Relaxed surfaces of MnMg7O8 (Fm-3m)

Miller indices refer to the conventional cell with roughly a = 8.5 Å. A slab's termination, or an adsorbate's site, needn't be the most stable one. Unless it was free, the lattice is the bulk crystal's, which may come from another functional.

A (100) slab (42 Mg, 6 Mn and 48 O atoms), relaxed in r2SCAN+U with the first 32 atoms held:
96
Lattice="5.9976 0 0 0 11.9951 0 0 0 24.9665" pbc="T T F"
O 2.999 0 11.445
Mg 1.499 1.499 11.445
Mg 4.498 1.499 11.445
O 0 2.999 11.445
O 2.999 2.999 11.401
Mg 1.499 4.498 11.445
Mg 4.498 4.498 11.445
O 2.999 5.998 11.445
Mg 1.499 7.497 11.445
Mg 4.498 7.497 11.445
O 0 8.996 11.445
O 2.999 8.996 11.401
Mg 1.499 10.496 11.445
Mg 4.498 10.496 11.445
O 0 0 11.489
O 0 5.998 11.489
Mg 0 0 13.566
Mg 2.999 0 13.566
O 1.468 1.468 13.566
O 4.529 1.468 13.566
Mg 0 2.999 13.566
Mn 2.999 2.999 13.566
O 1.468 4.529 13.566
O 4.529 4.529 13.566
Mg 0 5.998 13.566
Mg 2.999 5.998 13.566
O 1.468 7.466 13.566
O 4.529 7.466 13.566
Mg 0 8.996 13.566
Mn 2.999 8.996 13.566
O 1.468 10.527 13.566
O 4.529 10.527 13.566
O 0 0 7.108
O 0 5.997 7.108
O 2.999 0 7.22
Mg 1.504 1.504 7.236
Mg 4.493 1.504 7.236
O 0 2.999 7.22
O 2.999 2.999 7.177
Mg 1.504 4.493 7.236
Mg 4.493 4.493 7.236
O 2.999 5.997 7.22
Mg 1.504 7.502 7.236
Mg 4.493 7.502 7.236
O 0 8.996 7.22
O 2.999 8.996 7.177
Mg 1.504 10.491 7.236
Mg 4.493 10.491 7.236
Mn 0 0 9.308
Mg 2.999 0 9.328
O 1.531 1.531 9.331
O 4.466 1.531 9.331
Mg 0 2.999 9.327
Mg 2.999 2.999 9.315
O 1.531 4.466 9.331
O 4.467 4.466 9.331
Mn 0 5.998 9.308
Mg 2.999 5.998 9.328
O 1.531 7.529 9.331
O 4.466 7.529 9.331
Mg 0 8.996 9.327
Mg 2.999 8.996 9.315
O 1.531 10.464 9.331
O 4.467 10.464 9.331
O 0 0 15.667
O 2.999 0 15.674
Mg 1.493 1.493 15.687
Mg 4.504 1.493 15.687
O 0 2.999 15.674
O 2.999 2.999 15.725
Mg 1.493 4.504 15.687
Mg 4.504 4.504 15.687
O 0 5.998 15.667
O 2.999 5.998 15.674
Mg 1.493 7.491 15.687
Mg 4.504 7.491 15.687
O 0 8.996 15.674
O 2.999 8.996 15.725
Mg 1.493 10.502 15.687
Mg 4.504 10.502 15.687
Mg 2.999 0 17.753
O 1.525 1.525 17.81
O 4.473 1.525 17.81
Mg 0 2.999 17.753
Mg 2.999 2.999 17.774
O 1.525 4.473 17.81
O 4.473 4.473 17.81
Mg 2.999 5.998 17.753
O 1.525 7.523 17.81
O 4.473 7.523 17.81
Mg 0 8.996 17.753
Mg 2.999 8.996 17.774
O 1.525 10.47 17.81
O 4.473 10.47 17.81
Mn 0 0 17.886
Mn 0 5.997 17.886
